Relaxed surfaces of MgSe (F-43m)

Miller indices refer to the conventional cell with roughly a = 5.9 Å. A slab's termination, or an adsorbate's site, needn't be the most stable one. Unless it was free, the lattice is the bulk crystal's, which may come from another functional.

A (110) slab (7 Mg and 7 Se atoms), relaxed in r2SCAN+rVV10:
14
Lattice="4.1919 0 0 0 5.9283 0 0 0 26.8957" pbc="T T F"
Se 2.096 1.525 7.024
Mg 0 0.303 7.563
Mg 2.096 2.888 9.17
Se 0 4.374 9.277
Se 2.096 1.429 11.326
Mg 0 5.864 11.377
Mg 2.096 2.883 13.448
Se 0 4.367 13.448
Mg 0 5.864 15.519
Se 2.096 1.429 15.57
Se 0 4.374 17.619
Mg 2.096 2.888 17.726
Mg 0 0.303 19.333
Se 2.096 1.525 19.872

A (211) slab (26 Mg and 26 Se atoms), relaxed in r2SCAN+rVV10 with the first 20 atoms held:
52
Lattice="8.3838 0 0 0 10.268 0 0 0 28.8412" pbc="T T F"
Se 0 4.278 12
Se 4.192 4.278 12
Mg 0 6.845 12
Mg 4.192 6.845 12
Se 2.096 0.856 13.21
Se 6.288 0.856 13.21
Mg 2.096 3.423 13.21
Mg 6.288 3.423 13.21
Mg 0 0 14.421
Mg 4.192 0 14.421
Se 0 7.701 14.421
Se 4.192 7.701 14.421
Se 2.096 4.278 15.631
Se 6.288 4.278 15.631
Mg 2.096 6.845 15.631
Mg 6.288 6.845 15.631
Se 0 0.856 16.841
Se 4.192 0.856 16.841
Mg 0 3.423 16.841
Mg 4.192 3.423 16.841
Se 0 7.358 6.806
Se 4.192 7.358 6.806
Mg 2.096 6.087 7.392
Mg 6.288 6.087 7.392
Se 2.095 3.779 8.219
Se 6.287 3.779 8.219
Mg 0 8.53 8.935
Mg 4.192 8.53 8.935
Mg 0 3.375 9.478
Mg 4.191 3.375 9.478
Se -0.001 0.698 9.565
Se 4.191 0.698 9.565
Se 2.096 7.722 10.596
Se 6.288 7.722 10.596
Mg 2.095 0.099 10.83
Mg 6.287 0.099 10.83
Mg 2.089 0.005 18.107
Mg 6.28 0.005 18.107
Se 2.179 7.678 18.082
Se 6.371 7.678 18.082
Se 0.17 4.246 19.284
Se 4.362 4.246 19.284
Mg 0.087 6.841 19.357
Mg 4.279 6.841 19.357
Mg 2.299 3.042 20.06
Mg 6.49 3.042 20.06
Se 1.561 0.764 20.478
Se 5.752 0.764 20.478
Mg 2.212 8.812 21.416
Mg 6.404 8.812 21.416
Se 0.101 7.492 21.786
Se 4.293 7.492 21.786

A (110) slab (4 Mg and 4 Se atoms), relaxed in RPBE:
8
Lattice="4.2851 0 0 0 6.06 0 0 0 20.7476" pbc="T T F"
Se 2.143 1.475 7.02
Mg 0 0.28 7.658
Mg 2.143 2.909 9.166
Se 0 4.426 9.373
Se 2.143 1.396 11.375
Mg 0 5.939 11.582
Mg 2.143 3.31 13.089
Se 0 4.505 13.728

A (110) slab with H added as an adsorbate (1 H, 8 Mg and 8 Se atoms, net moment 1 μB), relaxed in RPBE with the first 8 atoms held:
17
Lattice="4.2851 6.06 0 -4.2851 6.06 0 0 0 20.7476" pbc="T T F"
Se -2.143 7.535 5.77
Se 2.143 7.535 5.77
Mg 0 0.28 6.408
Mg 0 6.34 6.408
Mg -2.143 8.969 7.916
Mg 2.143 8.969 7.916
Se 0 4.426 8.123
Se 0 10.486 8.123
Se 2.137 7.392 10.124
Se -2.15 7.543 10.148
Mg -0.069 5.897 10.357
Mg 0.058 11.954 10.361
H -2.127 4.994 10.601
Mg -2.155 3.346 11.736
Mg 2.133 3.344 11.918
Se -0.012 4.51 12.567
Se -0.009 10.568 12.568

A (110) slab with H added as an adsorbate (1 H, 8 Mg and 8 Se atoms, net moment 1 μB), relaxed in RPBE with the first 8 atoms held:
17
Lattice="4.2851 6.06 0 -4.2851 6.06 0 0 0 20.7476" pbc="T T F"
Se -2.143 7.535 5.77
Se 2.143 7.535 5.77
Mg 0 0.28 6.408
Mg 0 6.34 6.408
Mg -2.143 8.969 7.916
Mg 2.143 8.969 7.916
Se 0 4.426 8.123
Se 0 10.486 8.123
Se -2.131 7.454 10.11
Se 2.145 7.474 10.139
Mg 0.014 5.929 10.343
Mg 0.001 12.017 10.283
Mg -2.072 3.31 11.879
Mg 2.138 3.156 12.018
Se 0.048 4.521 12.498
Se 0.08 10.636 12.522
H -0.817 8.756 13.288

A (110) slab with H added as an adsorbate (1 H, 8 Mg and 8 Se atoms, net moment 0.8 μB), relaxed in RPBE with the first 8 atoms held:
17
Lattice="4.2851 6.06 0 -4.2851 6.06 0 0 0 20.7476" pbc="T T F"
Se -2.143 7.535 5.77
Se 2.143 7.535 5.77
Mg 0 0.28 6.408
Mg 0 6.34 6.408
Mg -2.143 8.969 7.916
Mg 2.143 8.969 7.916
Se 0 4.426 8.123
Se 0 10.486 8.123
Se -2.125 7.461 10.124
Se 2.122 7.46 10.127
Mg -0.003 5.938 10.282
Mg 0.001 12.014 10.302
Mg -1.669 8.962 12.205
Mg 1.704 9.014 12.164
Se 0.007 4.016 12.262
Se 0.001 10.851 12.595
H -0.007 4.99 13.383
